Relaxed structures: I4/mcm Mo5Ge3(100) on Pm-3m MgPd(100)

2 cells of Mo5Ge3(100) on 10 of MgPd(100), with [001] along [013]; the film is strained by +1.1% and +0.3% in the plane and −0.2% along its normal. The learned potential PET-MAD placed the film on the substrate, for up to three pairs of terminations. DFT then relaxed up to 6 Å on each side of the interface, with the rest of the substrate held and the rest of the film rigid, and the same atoms of each slab alone.

The strained slab of I4/mcm Mo5Ge3(100) alone (36 Ge and 60 Mo atoms), relaxed in r2SCAN+rVV10:
96
Lattice="3.1422 9.4266 0 -9.4266 3.1422 0 0 0 28" pbc="T T F"
Mo -0.284 2.843 6.889
Mo -9.019 3.136 6.889
Mo 1.287 7.557 6.889
Mo -7.448 7.85 6.889
Ge -2.077 0.823 7.275
Ge -7.226 5.157 7.276
Ge -0.506 5.536 7.275
Ge -5.655 9.87 7.276
Mo -7.24 2.543 8.488
Mo -2.064 3.437 8.488
Mo -5.669 7.256 8.488
Mo -0.492 8.15 8.488
Ge -4.652 2.99 8.893
Ge -3.866 5.347 8.891
Ge -3.081 7.703 8.893
Ge -2.295 10.06 8.891
Mo 0.061 1.419 9.109
Mo 0.847 3.776 9.11
Mo 1.633 6.132 9.109
Mo 2.418 8.489 9.11
Mo -2.865 1.085 9.839
Mo -6.439 4.895 9.841
Mo -1.294 5.798 9.839
Mo -4.868 9.608 9.841
Ge -8.184 2.859 10.797
Ge -1.12 3.121 10.797
Ge -6.612 7.572 10.797
Ge 0.451 7.834 10.797
Mo -5.729 2.039 11.32
Mo -3.576 3.94 11.318
Mo -4.158 6.753 11.32
Mo -2.005 8.653 11.318
Mo -1.079 0.489 11.759
Mo 0.493 5.202 11.759
Mo -8.225 5.491 11.76
Mo -6.654 10.205 11.76
Ge -3.453 1.276 12.346
Ge -5.85 4.702 12.348
Ge -1.882 5.989 12.346
Ge -4.279 9.415 12.348
Mo -7.587 2.651 13.246
Mo -1.72 3.328 13.246
Mo -6.016 7.364 13.246
Mo -0.148 8.041 13.246
Ge 0.06 1.421 13.995
Mo -4.649 2.99 13.998
Ge 0.845 3.778 14.005
Mo -3.863 5.348 14.004
Ge 1.631 6.134 13.995
Mo -3.078 7.704 13.998
Ge 2.416 8.491 14.005
Mo -2.292 10.061 14.004
Mo -2.505 0.973 14.753
Mo -6.8 5.008 14.754
Mo -0.933 5.686 14.753
Mo -5.229 9.721 14.754
Ge -6.637 2.343 15.651
Ge -2.666 3.633 15.654
Ge -5.066 7.057 15.651
Ge -1.095 8.346 15.654
Mo -0.278 2.843 16.243
Mo -9.022 3.14 16.241
Mo 1.293 7.556 16.243
Mo -7.451 7.854 16.241
Mo -4.371 1.586 16.688
Mo -4.935 4.391 16.686
Mo -2.799 6.299 16.688
Mo -3.364 9.105 16.686
Ge -1.929 0.774 17.208
Ge -7.373 5.209 17.207
Ge -0.358 5.487 17.208
Ge -5.802 9.922 17.207
Mo -7.203 2.536 18.172
Mo -2.104 3.451 18.176
Mo -5.632 7.249 18.172
Mo -0.533 8.164 18.176
Mo 0.062 1.423 18.878
Mo 0.849 3.778 18.878
Mo 1.633 6.136 18.878
Mo 2.42 8.492 18.878
Ge -4.646 2.994 19.088
Ge -3.866 5.352 19.077
Ge -3.075 7.707 19.088
Ge -2.295 10.066 19.077
Mo -2.858 1.083 19.54
Mo -6.446 4.899 19.538
Mo -1.287 5.796 19.54
Mo -4.875 9.612 19.538
Ge -8.001 2.795 20.658
Ge -1.302 3.183 20.659
Ge -6.43 7.508 20.658
Ge 0.269 7.897 20.659
Mo -0.985 0.464 21.146
Mo 0.587 5.177 21.146
Mo -8.316 5.523 21.15
Mo -6.745 10.236 21.15

The interface (36 Ge, 40 Mg, 60 Mo and 40 Pd atoms), relaxed in r2SCAN+rVV10:
176
Lattice="3.1422 9.4266 0 -9.4266 3.1422 0 0 0 40.32" pbc="T T F"
Pd -1.573 1.571 6.745
Pd -7.857 4.713 6.745
Pd -4.715 4.713 6.745
Pd -1.573 4.713 6.745
Pd 1.57 4.713 6.745
Pd -4.715 7.855 6.745
Pd -1.573 7.855 6.745
Pd 1.57 7.855 6.745
Pd -4.715 10.997 6.745
Pd -1.573 10.997 6.745
Mg -0.001 -0.001 8.139
Mg -6.285 3.142 8.139
Mg -3.143 3.142 8.139
Mg -0.001 3.142 8.139
Mg -6.285 6.284 8.139
Mg -3.143 6.284 8.139
Mg -0.001 6.284 8.139
Mg -6.285 9.426 8.139
Mg -3.143 9.426 8.139
Mg -0.001 9.426 8.139
Pd -4.713 1.572 9.746
Pd -1.57 1.572 9.746
Pd -7.855 4.714 9.746
Pd -4.713 4.714 9.746
Pd -1.57 4.714 9.746
Pd 1.572 4.714 9.746
Pd -4.713 7.857 9.746
Pd -1.57 7.857 9.746
Pd 1.572 7.856 9.746
Pd -4.713 10.999 9.746
Mg -0.001 0 11.277
Mg -6.286 3.142 11.277
Mg -3.144 3.142 11.277
Mg -0.001 3.142 11.277
Mg -6.286 6.285 11.277
Mg -3.144 6.285 11.277
Mg -0.001 6.285 11.277
Mg -6.286 9.427 11.277
Mg -3.144 9.427 11.277
Mg -0.001 9.427 11.277
Pd -7.832 4.695 12.807
Pd -4.729 4.732 12.808
Pd -1.604 7.823 12.85
Pd -7.835 7.873 12.819
Pd -4.713 7.879 12.848
Pd -1.587 10.977 12.823
Pd -1.59 1.546 12.853
Pd -1.565 4.739 12.852
Pd 1.604 7.882 12.852
Pd -4.703 10.972 12.853
Mg 0.029 3.101 14.332
Mg -6.281 6.307 14.344
Mg -6.265 3.116 14.358
Mg -9.354 3.163 14.441
Mg -3.182 3.19 14.355
Mg 0.081 6.311 14.372
Mg -0.081 9.383 14.374
Mg -3.208 6.27 14.459
Mg -3.152 9.363 14.495
Mg -6.259 9.476 14.49
Pd -1.731 1.511 15.884
Pd -1.435 4.776 15.898
Pd -7.751 7.73 15.941
Pd -4.805 1.656 15.969
Pd -7.646 4.608 16.015
Pd -1.609 7.704 16.038
Pd 1.642 7.988 16.011
Pd -4.912 4.843 16.052
Pd -4.531 10.973 16.145
Pd -4.871 7.877 16.162
Mg -0.03 2.854 17.142
Mg -3.145 3.42 17.197
Mg 0.296 6.208 17.309
Mg -0.218 9.463 17.329
Mg -9.233 3.147 17.506
Mg -3.329 6.301 17.58
Mg -3.131 9.225 17.784
Mg -6.223 9.638 17.776
Mg -6.025 3.066 17.952
Mg -6.587 6.377 17.985
Mo -1.226 7.006 19.311
Mo 1.372 8.657 19.315
Mo -2.569 2.089 19.369
Mo -0.347 4.13 19.381
Ge -0.112 1.412 19.89
Ge -2.82 4.804 19.88
Ge 1.333 6.087 19.912
Ge -1.159 9.58 19.916
Mo -4.434 2.762 20.93
Mo -7.933 6.602 20.949
Mo -2.882 7.521 20.973
Mo -6.364 11.273 20.966
Ge -6.183 4.683 21.316
Ge -6.971 2.327 21.401
Ge -5.409 7.043 21.407
Ge -4.619 9.4 21.375
Mo -2.219 0.744 21.619
Mo -1.474 3.112 21.624
Mo -0.73 5.483 21.617
Mo 0.089 7.828 21.611
Mo -8.742 4.23 22.358
Mo -3.635 5.132 22.353
Mo -7.186 8.948 22.375
Mo -2.05 9.85 22.373
Ge -3.446 2.449 23.264
Ge 0.494 3.779 23.269
Ge -1.879 7.178 23.289
Ge 2.068 8.47 23.286
Mo -5.889 3.291 23.785
Mo -6.489 6.075 23.79
Mo -4.317 7.997 23.808
Mo -4.916 10.797 23.807
Mo 0.445 6.395 24.25
Mo -0.254 9.259 24.249
Mo -1.11 1.683 24.253
Mo -1.84 4.539 24.253
Ge -8.172 4.038 24.84
Ge -4.204 5.326 24.838
Ge -6.601 8.752 24.84
Ge -2.633 10.039 24.838
Mo -4.042 2.665 25.738
Mo 1.089 3.558 25.738
Mo -2.47 7.378 25.738
Mo 2.66 8.272 25.738
Ge -2.262 0.758 26.487
Mo -6.971 2.327 26.49
Ge -1.477 3.115 26.497
Mo -6.185 4.684 26.496
Ge -0.691 5.471 26.487
Mo -5.4 7.04 26.49
Ge 0.094 7.828 26.497
Mo -4.614 9.398 26.496
Mo 0.305 1.202 27.246
Mo -3.255 5.023 27.245
Mo 1.876 5.916 27.246
Mo -1.684 9.736 27.245
Ge -4.988 2.969 28.146
Ge -7.388 6.394 28.143
Ge -3.417 7.683 28.146
Ge -5.817 11.107 28.143
Mo -2.6 2.18 28.734
Mo -0.346 4.048 28.733
Mo -1.029 6.893 28.734
Mo 1.225 8.761 28.733
Mo -7.257 3.728 29.178
Mo -5.121 5.636 29.18
Mo -5.686 8.441 29.178
Mo -3.55 10.349 29.18
Ge -0.269 1.404 29.699
Ge -2.68 4.824 29.7
Ge 1.302 6.117 29.699
Ge -1.109 9.537 29.7
Mo -4.426 2.788 30.668
Mo -7.954 6.586 30.664
Mo -2.855 7.501 30.668
Mo -6.383 11.299 30.664
Mo -2.26 0.76 31.37
Mo -1.473 3.115 31.37
Mo -0.689 5.473 31.37
Mo 0.098 7.828 31.37
Ge -6.968 2.331 31.58
Ge -6.188 4.689 31.569
Ge -5.397 7.044 31.58
Ge -4.617 9.402 31.569
Mo -8.768 4.236 32.03
Mo -3.609 5.133 32.032
Mo -7.196 8.949 32.03
Mo -2.038 9.846 32.032
Ge 0.675 3.703 33.15
Ge 2.246 8.416 33.15
Ge -3.624 2.52 33.151
Ge -2.053 7.233 33.151
Mo -1.211 1.718 33.642
Mo -1.735 4.514 33.638
Mo 0.36 6.431 33.642
Mo -0.164 9.227 33.638
